Relaxed crystal structures

TlBi3O4Br2 (Amm2), relaxed in r2SCAN:
{"group": "Amm2", "cell": {"a": 5.636, "b": 5.622, "c": 13.465}, "sites": [["Tl", "2a", 0, 0, 0], ["Bi", "2a", 0, 0, 0.2895], ["Bi", "2b", 0.5, 0, 0.4543], ["Bi", "2b", 0.5, 0, 0.7901], ["O", "8f", 0.2617, 0.2382, 0.3715], ["Br", "2a", 0, 0, 0.6555], ["Br", "2b", 0.5, 0, 0.1427]]}

LiBi3O4Br2 (Amm2), relaxed in r2SCAN:
{"group": "Amm2", "cell": {"a": 5.504, "b": 5.509, "c": 12.661}, "sites": [["Li", "2a", 0, 0, 0.937], ["Bi", "2a", 0, 0, 0.2982], ["Bi", "2b", 0.5, 0, 0.4797], ["Bi", "2b", 0.5, 0, 0.8007], ["O", "8f", 0.2531, 0.2462, 0.3886], ["Br", "2a", 0, 0, 0.6476], ["Br", "2b", 0.5, 0, 0.139]]}

CaBiO2Br (I4mm), relaxed in r2SCAN:
{"group": "I4mm", "cell": {"a": 3.917, "c": 12.892}, "sites": [["Ca", "2a", 0, 0, 0.359], ["Bi", "2a", 0, 0, 0.6851], ["O", "4b", 0, 0.5, 0.2649], ["Br", "2a", 0, 0, 0.9951]]}

BaBiO2Br (I4mm), relaxed in r2SCAN:
{"group": "I4mm", "cell": {"a": 4.07, "c": 13.795}, "sites": [["Ba", "2a", 0, 0, 0.359], ["Bi", "2a", 0, 0, 0.674], ["O", "4b", 0, 0.5, 0.2425], ["Br", "2a", 0, 0, 0.995]]}

La2BiO4Br (P4mm), relaxed in r2SCAN:
{"group": "P4mm", "cell": {"a": 4.03, "c": 9.534}, "sites": [["La", "1a", 0, 0, 0], ["La", "1b", 0.5, 0.5, 0.2666], ["Bi", "1b", 0.5, 0.5, 0.729], ["O", "2c", 0.5, 0, 0.1466], ["O", "2c", 0.5, 0, 0.8308], ["Br", "1a", 0, 0, 0.4699]]}

Li3BiBr6 (P31m), relaxed in r2SCAN:
{"group": "P31m", "cell": {"a": 7.066, "c": 6.962}, "sites": [["Li", "3c", 0.3346, 0, 0.123], ["Bi", "1a", 0, 0, 0.6719], ["Br", "3c", 0.3363, 0, 0.4859], ["Br", "3c", 0.674, 0, -0.0116]]}

Li3BiBr3Cl3 (P31m), relaxed in r2SCAN:
{"group": "P31m", "cell": {"a": 6.776, "c": 6.841}, "sites": [["Li", "3c", 0.3409, 0, 0.118], ["Bi", "1a", 0, 0, 0.6831], ["Br", "3c", 0.3461, 0, 0.4927], ["Cl", "3c", 0.678, 0, 0.0069]]}

Li3BiBr6 (R3), relaxed in r2SCAN:
{"group": "R3", "cell": {"a": 6.959, "c": 19.128}, "sites": [["Bi", "3a", 0, 0, 0], ["Li", "3a", 0, 0, 0.3143], ["Li", "3a", 0, 0, 0.507], ["Li", "3a", 0, 0, 0.808], ["Br", "9b", 0.0185, 0.3657, 0.0758], ["Br", "9b", 0.315, 0.3262, 0.9055]]}

Li3BiBrCl5 (P1), relaxed in r2SCAN:
{"group": "P1", "cell": {"a": 7.117, "b": 7.265, "c": 7.075, "alpha": 54.63, "beta": 55.92, "gamma": 55.29}, "sites": [["Bi", "1a", 0, 0, 0], ["Li", "1a", 0.3204, 0.3263, 0.2969], ["Li", "1a", 0.5355, 0.4738, 0.4959], ["Li", "1a", 0.8106, 0.7741, 0.8085], ["Cl", "1a", 0.0976, 0.416, 0.7058], ["Cl", "1a", 0.7011, 0.0887, 0.4343], ["Cl", "1a", 0.4332, 0.6939, 0.097], ["Br", "1a", 0.2245, 0.9148, 0.5686], ["Cl", "1a", 0.5826, 0.2247, 0.9148], ["Cl", "1a", 0.9195, 0.5842, 0.2122]]}

Li3BiBrCl5 (P1), relaxed in PBEsol:
{"group": "P1", "cell": {"a": 7.043, "b": 7.161, "c": 7.003, "alpha": 54.94, "beta": 55.96, "gamma": 55.37}, "sites": [["Bi", "1a", 0, 0, 0], ["Li", "1a", 0.3175, 0.3246, 0.2982], ["Li", "1a", 0.5311, 0.4739, 0.4981], ["Li", "1a", 0.8084, 0.7822, 0.8112], ["Cl", "1a", 0.0961, 0.4187, 0.7023], ["Cl", "1a", 0.696, 0.0883, 0.4348], ["Cl", "1a", 0.4329, 0.691, 0.0966], ["Br", "1a", 0.2221, 0.9129, 0.566], ["Cl", "1a", 0.5803, 0.2171, 0.9156], ["Cl", "1a", 0.9188, 0.5813, 0.211]]}

Li3BiBrCl5 (P1), relaxed in PBEsol:
{"group": "P1", "cell": {"a": 7.085, "b": 7.261, "c": 7.141, "alpha": 54.01, "beta": 54.75, "gamma": 54.71}, "sites": [["Bi", "1a", 0, 0, 0], ["Li", "1a", 0.3217, 0.3343, 0.3151], ["Li", "1a", 0.522, 0.4679, 0.5002], ["Li", "1a", 0.6847, 0.671, 0.6793], ["Cl", "1a", 0.0993, 0.4154, 0.7233], ["Cl", "1a", 0.7128, 0.0876, 0.4312], ["Cl", "1a", 0.4307, 0.7108, 0.0929], ["Br", "1a", 0.2513, 0.912, 0.5667], ["Cl", "1a", 0.5746, 0.2828, 0.9053], ["Cl", "1a", 0.901, 0.5825, 0.2806]]}

Li3BiBrCl5 (P1), relaxed in PBEsol:
{"group": "P1", "cell": {"a": 6.604, "b": 6.586, "c": 6.58, "alpha": 101.35, "beta": 100.52, "gamma": 119.53}, "sites": [["Bi", "1a", 0, 0, 0], ["Li", "1a", 0.6561, 0.3279, -0.0121], ["Li", "1a", 0.3322, 0.6699, -0.022], ["Li", "1a", 0.8124, 0.1507, 0.5012], ["Br", "1a", 0.0837, 0.4305, 0.2722], ["Cl", "1a", 0.4424, 0.0822, 0.2163], ["Cl", "1a", 0.7239, 0.751, 0.2295], ["Cl", "1a", 0.2399, 0.2587, 0.7562], ["Cl", "1a", 0.9098, 0.5458, 0.77], ["Cl", "1a", 0.5887, 0.9295, 0.7442]]}

Li3BiBrCl5 (P1), relaxed in PBEsol:
{"group": "P1", "cell": {"a": 6.475, "b": 6.49, "c": 6.045, "alpha": 90.58, "beta": 88.41, "gamma": 119.87}, "sites": [["Bi", "1a", 0, 0, 0], ["Li", "1a", 0.3403, 0.6587, -0.0009], ["Li", "1a", 0.3404, 0.6537, 0.5054], ["Li", "1a", 0.6907, 0.3441, 0.5307], ["Br", "1a", 0.3534, -0.0003, 0.258], ["Cl", "1a", 0.0198, 0.356, 0.2561], ["Cl", "1a", 0.6509, 0.6552, 0.2493], ["Cl", "1a", 0.6488, -0.0168, 0.7419], ["Cl", "1a", 0.0199, 0.6518, 0.7558], ["Cl", "1a", 0.3552, 0.3593, 0.7486]]}

Li3BiBrCl5 (P1), relaxed in r2SCAN:
{"group": "P1", "cell": {"a": 7.54, "b": 7.41, "c": 7.471, "alpha": 54.1, "beta": 53.25, "gamma": 53.01}, "sites": [["Bi", "1a", 0, 0, 0], ["Li", "1a", 0.3188, 0.3308, 0.348], ["Li", "1a", 0.4599, 0.1788, 0.792], ["Li", "1a", 0.6756, 0.6853, 0.6553], ["Cl", "1a", 0.0847, 0.4211, 0.736], ["Cl", "1a", 0.6982, 0.0991, 0.4319], ["Cl", "1a", 0.4182, 0.788, 0.0468], ["Br", "1a", 0.2469, 0.9164, 0.5812], ["Cl", "1a", 0.5696, 0.2979, 0.9298], ["Cl", "1a", 0.9345, 0.5852, 0.2797]]}

NaBi3O4Br2 (Amm2), relaxed in r2SCAN:
{"group": "Amm2", "cell": {"a": 5.561, "b": 5.571, "c": 12.694}, "sites": [["Na", "2a", 0, 0, 0.989], ["Bi", "2a", 0, 0, 0.3063], ["Bi", "2b", 0.5, 0, 0.4823], ["Bi", "2b", 0.5, 0, 0.807], ["O", "8f", 0.2579, 0.2414, 0.3916], ["Br", "2a", 0, 0, 0.6468], ["Br", "2b", 0.5, 0, 0.1375]]}
